Relaxed structures from a DFT study of Be on Cd's site at the I2 stacking fault on (0001) in CdSe (P63mc)

They can include metastable forms, forms that only their symmetry keeps from distorting, and reference structures, such as a clean host or a free molecule. Many lattices were held, and may come from another functional. Learned potentials proposed many of the starting structures, and made any amorphous part.

A periodic cell with the fault and a point defect at one site (1 Be, 95 Cd and 96 Se atoms), relaxed in r2SCAN:
192
Lattice="13.0401 -7.5287 0 0 15.0574 0 -2.1733 -1.2548 28.355" pbc="T T T"
Be 0.003 -0.003 0.006
Se 0.003 0.001 2.318
Se 6.522 -3.763 2.654
Se 10.875 -3.773 2.653
Se 4.339 0.001 2.653
Se 8.696 0.001 2.65
Se 2.171 3.756 2.653
Se 6.524 3.766 2.655
Se 10.875 3.774 2.653
Se 0.003 7.529 2.655
Se 4.35 7.529 2.65
Se 8.707 7.531 2.653
Se 2.171 11.303 2.653
Cd 10.932 -6.309 3.447
Cd 2.114 1.22 3.447
Cd 0.002 12.621 3.447
Cd 4.348 -2.507 3.53
Cd 8.699 -2.512 3.527
Cd 6.518 1.256 3.528
Cd 10.871 1.259 3.527
Cd 0.003 5.019 3.531
Cd 4.347 5.016 3.528
Cd 8.698 5.022 3.53
Cd 2.175 8.789 3.528
Cd 6.527 8.784 3.527
Se 10.893 -6.285 6.127
Se 2.148 1.243 6.127
Se 0 12.581 6.127
Se 4.348 -2.508 6.194
Se 8.698 -2.509 6.193
Se 6.515 1.254 6.193
Se 10.867 1.263 6.193
Se 0.001 5.023 6.194
Se 4.341 5.019 6.193
Se 8.692 5.021 6.194
Se 2.174 8.792 6.194
Se 6.525 8.784 6.193
Cd 6.523 -3.763 7.075
Cd 10.871 -3.784 7.051
Cd 0.001 0.004 7.093
Cd 4.323 0.01 7.053
Cd 8.693 0.003 7.076
Cd 2.169 3.743 7.053
Cd 6.517 3.766 7.074
Cd 10.886 3.783 7.051
Cd 0 7.535 7.075
Cd 4.347 7.531 7.077
Cd 8.716 7.54 7.051
Cd 2.155 11.312 7.051
Se 6.517 -3.76 9.742
Se 10.863 -3.765 9.723
Se -0.002 0.005 9.749
Se 4.335 0.006 9.725
Se 8.689 0.006 9.743
Se 2.169 3.76 9.725
Se 6.517 3.768 9.741
Se 10.871 3.77 9.722
Se -0.002 7.532 9.742
Se 4.345 7.531 9.743
Se 8.696 7.537 9.723
Se 2.165 11.299 9.723
Cd 10.861 -6.267 10.625
Cd 4.338 -2.503 10.612
Cd 8.695 -2.506 10.619
Cd 2.174 1.261 10.636
Cd 6.508 1.256 10.619
Cd 10.864 1.263 10.62
Cd -0.004 5.017 10.612
Cd 4.337 5.017 10.619
Cd 8.696 5.026 10.606
Cd 2.172 8.792 10.619
Cd 6.521 8.786 10.62
Cd -0.003 12.548 10.624
Se 10.862 -6.267 13.289
Se 4.345 -2.51 13.282
Se 8.691 -2.501 13.287
Se 2.169 1.259 13.3
Se 6.507 1.255 13.287
Se 10.862 1.26 13.288
Se -0.006 5.027 13.282
Se 4.335 5.017 13.288
Se 8.687 5.021 13.275
Se 2.174 8.787 13.288
Se 6.517 8.786 13.289
Se -0.003 12.55 13.288
Cd 8.688 -5.01 14.174
Cd 2.175 -1.257 14.174
Cd 6.515 -1.253 14.181
Cd 10.863 -1.249 14.185
Cd -0.006 2.521 14.175
Cd 4.343 2.513 14.195
Cd 8.682 2.512 14.165
Cd 2.166 6.278 14.182
Cd 6.511 6.272 14.165
Cd 10.859 6.276 14.164
Cd 0 10.039 14.173
Cd 4.345 10.041 14.186
Se 8.692 -5.011 16.841
Se 2.177 -1.261 16.841
Se 6.517 -1.255 16.85
Se -0.005 2.519 16.842
Se 8.682 2.507 16.834
Se 6.511 6.268 16.834
Se 10.863 6.274 16.831
Se 0.005 10.036 16.84
Se 10.865 -1.254 16.855
Se 4.345 2.51 16.862
Se 2.17 6.274 16.85
Se 4.344 10.039 16.855
Cd 6.52 -3.764 17.747
Cd 0.002 0.003 17.707
Cd 4.343 -0.003 17.747
Cd 8.689 0.003 17.742
Cd 2.168 3.765 17.747
Cd 10.862 3.757 17.705
Cd -0.002 7.531 17.747
Cd 4.346 7.527 17.743
Cd 8.683 7.531 17.706
Cd 10.863 -3.765 17.752
Cd 6.522 3.767 17.752
Cd 2.169 11.293 17.752
Se 6.53 -3.768 20.415
Se 10.867 -3.772 20.422
Se 0.006 0.001 20.375
Se 4.341 -0.011 20.415
Se 8.691 0.007 20.412
Se 2.164 3.76 20.415
Se 6.526 3.765 20.422
Se 10.867 3.756 20.373
Se 0.004 7.535 20.415
Se 4.354 7.518 20.412
Se 8.688 7.53 20.374
Se 2.169 11.293 20.421
Cd 10.867 6.271 21.223
Cd 8.696 -5.038 21.309
Cd 2.157 -1.252 21.309
Cd 6.522 -1.257 21.3
Cd 10.867 -1.253 21.286
Cd -0.002 2.49 21.309
Cd 4.344 2.505 21.285
Cd 8.708 2.517 21.309
Cd 2.175 6.272 21.3
Cd 6.537 6.278 21.31
Cd -0.014 10.047 21.309
Cd 4.351 10.033 21.286
Se 10.87 6.271 23.885
Se 8.694 -5.064 23.979
Se 6.524 -1.257 23.968
Se 10.871 -1.258 23.951
Se 2.14 -1.235 23.979
Se 0.005 2.463 23.979
Se 4.351 2.506 23.951
Se 8.735 2.526 23.979
Se 2.177 6.271 23.968
Se 6.56 6.294 23.979
Se 4.35 10.035 23.952
Se -0.035 10.055 23.978
Cd 6.529 -3.775 24.84
Cd 10.87 -3.776 24.804
Cd 4.339 -0.005 24.839
Cd 8.701 0.006 24.84
Cd 2.171 3.753 24.84
Cd 6.532 3.765 24.804
Cd 0 7.535 24.84
Cd 4.36 7.524 24.84
Cd 2.17 11.294 24.804
Cd -0.059 -0.039 24.919
Cd 10.871 3.833 24.918
Cd 8.759 7.491 24.918
Se 6.581 -3.804 27.502
Se 10.87 -3.751 27.468
Se 4.287 -0.032 27.502
Se 8.701 0.068 27.502
Se 2.119 3.724 27.502
Se 6.51 3.755 27.468
Se 4.413 7.496 27.502
Se -0.001 7.596 27.502
Se 2.189 11.284 27.468
Se -0.284 -0.167 27.594
Se 10.87 4.092 27.593
Se 8.984 7.363 27.594
Cd 8.765 -5.114 28.347
Cd 4.368 -5.031 28.346
Cd 2.061 -1.268 28.347
Cd 6.523 -1.256 28.337
Cd -0.065 2.414 28.347
Cd 4.332 2.497 28.346
Cd 8.744 2.614 28.346
Cd -2.17 6.294 28.346
Cd 2.177 6.272 28.337
Cd 6.64 6.261 28.346
Cd -0.044 10.142 28.347
